Relaxed structures from a DFT study of interstitial Ni in Ni3Si (Pm-3m)

They can include metastable forms and reference structures, such as a clean host or a free molecule. Learned potentials proposed many of the starting structures, and made any amorphous part.

A periodic cell (96 Ni and 32 Si atoms), relaxed in r2SCAN:
128
Lattice="6.9283 6.9283 6.9283 6.9283 -6.9283 -6.9283 -6.9283 6.9283 -6.9283" pbc="T T T"
Ni 1.732 -1.732 -10.392
Si 0 0 -10.392
Ni -1.732 1.732 -10.392
Ni 1.732 1.732 -10.392
Ni 3.464 -1.732 -8.66
Ni 1.732 0 -8.66
Ni 0 1.732 -8.66
Ni 3.464 1.732 -8.66
Ni -1.732 3.464 -8.66
Ni 1.732 3.464 -8.66
Ni 5.196 -5.196 -6.928
Si 3.464 -3.464 -6.928
Ni 1.732 -1.732 -6.928
Ni 5.196 -1.732 -6.928
Si 0 0 -6.928
Si 3.464 0 -6.928
Ni -1.732 1.732 -6.928
Ni 1.732 1.732 -6.928
Ni 5.196 1.732 -6.928
Si -3.464 3.464 -6.928
Si 0 3.464 -6.928
Si 3.464 3.464 -6.928
Ni -5.196 5.196 -6.928
Ni -1.732 5.196 -6.928
Ni 1.732 5.196 -6.928
Ni 5.196 5.196 -6.928
Ni 6.928 -5.196 -5.196
Ni 5.196 -3.464 -5.196
Ni 3.464 -1.732 -5.196
Ni 6.928 -1.732 -5.196
Ni 1.732 0 -5.196
Ni 5.196 0 -5.196
Ni 0 1.732 -5.196
Ni 3.464 1.732 -5.196
Ni 6.928 1.732 -5.196
Ni -1.732 3.464 -5.196
Ni 1.732 3.464 -5.196
Ni 5.196 3.464 -5.196
Ni -3.464 5.196 -5.196
Ni 0 5.196 -5.196
Ni 3.464 5.196 -5.196
Ni 6.928 5.196 -5.196
Ni -5.196 6.928 -5.196
Ni -1.732 6.928 -5.196
Ni 1.732 6.928 -5.196
Ni 5.196 6.928 -5.196
Si 3.464 -3.464 -3.464
Si 6.928 -3.464 -3.464
Ni 1.732 -1.732 -3.464
Ni 5.196 -1.732 -3.464
Ni 8.66 -1.732 -3.464
Si 0 0 -3.464
Si 3.464 0 -3.464
Si 6.928 0 -3.464
Ni -1.732 1.732 -3.464
Ni 1.732 1.732 -3.464
Ni 5.196 1.732 -3.464
Ni 8.66 1.732 -3.464
Si -3.464 3.464 -3.464
Si 0 3.464 -3.464
Si 3.464 3.464 -3.464
Si 6.928 3.464 -3.464
Ni -1.732 5.196 -3.464
Ni 1.732 5.196 -3.464
Ni 5.196 5.196 -3.464
Si -3.464 6.928 -3.464
Si 0 6.928 -3.464
Si 3.464 6.928 -3.464
Ni -1.732 8.66 -3.464
Ni 1.732 8.66 -3.464
Ni 3.464 -1.732 -1.732
Ni 6.928 -1.732 -1.732
Ni 10.392 -1.732 -1.732
Ni 1.732 0 -1.732
Ni 5.196 0 -1.732
Ni 8.66 0 -1.732
Ni 0 1.732 -1.732
Ni 3.464 1.732 -1.732
Ni 6.928 1.732 -1.732
Ni 10.392 1.732 -1.732
Ni -1.732 3.464 -1.732
Ni 1.732 3.464 -1.732
Ni 5.196 3.464 -1.732
Ni 8.66 3.464 -1.732
Ni 0 5.196 -1.732
Ni 3.464 5.196 -1.732
Ni 6.928 5.196 -1.732
Ni -1.732 6.928 -1.732
Ni 1.732 6.928 -1.732
Ni 5.196 6.928 -1.732
Ni 0 8.66 -1.732
Ni 3.464 8.66 -1.732
Ni -1.732 10.392 -1.732
Ni 1.732 10.392 -1.732
Si 0 0 0
Si 3.464 0 0
Si 6.928 0 0
Si 10.392 0 0
Ni 1.732 1.732 0
Ni 5.196 1.732 0
Ni 8.66 1.732 0
Si 0 3.464 0
Si 3.464 3.464 0
Si 6.928 3.464 0
Ni 1.732 5.196 0
Ni 5.196 5.196 0
Si 0 6.928 0
Si 3.464 6.928 0
Ni 1.732 8.66 0
Si 0 10.392 0
Ni 3.464 1.732 1.732
Ni 6.928 1.732 1.732
Ni 10.392 1.732 1.732
Ni 1.732 3.464 1.732
Ni 5.196 3.464 1.732
Ni 8.66 3.464 1.732
Ni 3.464 5.196 1.732
Ni 6.928 5.196 1.732
Ni 1.732 6.928 1.732
Ni 5.196 6.928 1.732
Ni 3.464 8.66 1.732
Ni 1.732 10.392 1.732
Si 3.464 3.464 3.464
Si 6.928 3.464 3.464
Ni 5.196 5.196 3.464
Si 3.464 6.928 3.464
Ni 6.928 5.196 5.196
Ni 5.196 6.928 5.196

A periodic cell (97 Ni and 32 Si atoms), relaxed in r2SCAN:
129
Lattice="6.9283 6.9283 6.9283 6.9283 -6.9283 -6.9283 -6.9283 6.9283 -6.9283" pbc="T T T"
Ni -0.112 1.435 -12.126
Ni 1.733 1.794 -10.458
Si 3.463 -0.027 -10.363
Si -0.117 3.464 -10.154
Si 3.582 3.464 -10.154
Ni 5.141 -3.464 -8.694
Ni 3.452 -1.726 -8.67
Ni 1.733 0.013 -8.695
Ni -0.002 1.717 -8.653
Ni 3.468 1.716 -8.653
Ni -1.787 3.464 -8.63
Ni 1.733 3.464 -8.634
Si 3.465 -3.464 -6.921
Ni 1.733 -1.72 -6.935
Ni 5.166 -1.715 -6.938
Si 0.017 -0.001 -6.93
Si 3.448 -0.001 -6.93
Ni -1.725 1.74 -6.929
Ni 1.733 1.72 -6.933
Ni 5.191 1.74 -6.929
Si 0.002 3.464 -6.924
Si 3.463 3.464 -6.924
Si 6.942 3.464 -6.908
Ni -1.725 5.189 -6.929
Ni 1.733 5.209 -6.933
Ni 5.191 5.189 -6.929
Ni 5.227 -3.464 -5.198
Ni 7.643 -3.464 -5.198
Ni 3.451 -1.756 -5.198
Ni 6.816 -1.435 -5.198
Ni 1.733 0.004 -5.198
Ni 5.065 0.062 -5.197
Ni 6.911 1.713 -5.198
Ni 0.028 1.779 -5.197
Ni 3.437 1.779 -5.198
Ni -1.745 3.464 -5.198
Ni 1.733 3.464 -5.198
Ni 5.21 3.464 -5.198
Ni 0.028 5.149 -5.198
Ni 3.437 5.15 -5.198
Ni -3.446 5.216 -5.198
Ni 6.911 5.216 -5.198
Ni -5.196 6.886 -5.198
Ni -1.6 6.867 -5.198
Ni 1.733 6.925 -5.198
Ni 5.065 6.867 -5.198
Ni -3.351 8.363 -5.198
Si 3.465 -3.464 -3.474
Ni 8.661 -1.793 -3.53
Ni 1.733 -1.72 -3.46
Ni 5.166 -1.715 -3.457
Si 0.017 -0.001 -3.465
Si 3.448 -0.001 -3.466
Ni -1.726 1.74 -3.467
Ni 1.733 1.72 -3.462
Ni 5.191 1.74 -3.467
Ni 8.661 1.752 -3.471
Si 0.002 3.464 -3.471
Si 3.463 3.464 -3.471
Si 6.942 3.464 -3.487
Ni -1.726 5.189 -3.467
Ni 1.733 5.209 -3.462
Ni 5.191 5.189 -3.467
Ni 8.661 5.176 -3.471
Si 0.017 6.93 -3.466
Si 3.448 6.93 -3.465
Ni -1.701 8.644 -3.457
Ni 1.733 8.649 -3.46
Ni 5.166 8.644 -3.457
Si 6.93 0.027 -3.434
Si 10.391 0.027 -3.434
Si 6.93 6.902 -3.434
Ni 8.661 -0.012 -1.767
Ni 1.733 3.464 -1.761
Ni 5.253 3.464 -1.765
Ni 1.733 10.393 -1.75
Ni 3.452 -1.726 -1.725
Ni 6.926 -1.716 -1.725
Ni 10.396 -1.716 -1.724
Ni 1.733 0.013 -1.7
Ni 5.197 0 -1.734
Ni -0.002 1.716 -1.742
Ni 3.468 1.717 -1.742
Ni 6.942 1.726 -1.742
Ni 10.38 1.726 -1.742
Ni 8.661 3.464 -1.717
Ni -0.002 5.212 -1.742
Ni 3.468 5.212 -1.742
Ni 6.942 5.202 -1.742
Ni -1.732 6.928 -1.734
Ni 1.733 6.916 -1.7
Ni 5.197 6.928 -1.734
Ni 0.013 8.655 -1.725
Ni 3.452 8.655 -1.725
Ni -1.676 10.393 -1.701
Si -0.117 3.464 -0.241
Si 3.582 3.464 -0.241
Si 3.463 -0.027 -0.033
Si 6.946 0.001 -0.002
Si 10.376 0.001 -0.001
Ni 5.227 1.715 -0.01
Ni 8.661 1.72 -0.007
Ni 12.095 1.715 -0.01
Si 6.929 3.464 0.007
Ni 5.227 5.213 -0.01
Si 0.002 6.955 -0.033
Si 3.463 6.955 -0.033
Ni 1.733 8.681 0.004
Si 3.452 10.393 0.02
Ni 1.733 12.105 0.003
Ni 1.733 1.794 0.063
Ni 1.733 5.135 0.062
Ni 6.942 1.757 1.731
Ni 10.38 1.757 1.731
Ni 2.751 3.464 1.731
Ni 5.167 3.464 1.731
Ni 8.661 3.464 1.731
Ni 6.942 5.172 1.731
Ni 3.577 5.494 1.731
Ni 1.732 6.971 1.731
Ni 5.328 6.99 1.731
Ni 3.483 8.641 1.731
Ni 1.733 10.393 1.731
Si 3.452 10.393 3.441
Si 6.929 3.464 3.454
Ni 5.227 5.213 3.471
Ni 6.942 5.202 5.203
Ni 5.197 6.928 5.195
Si 6.93 6.902 6.896
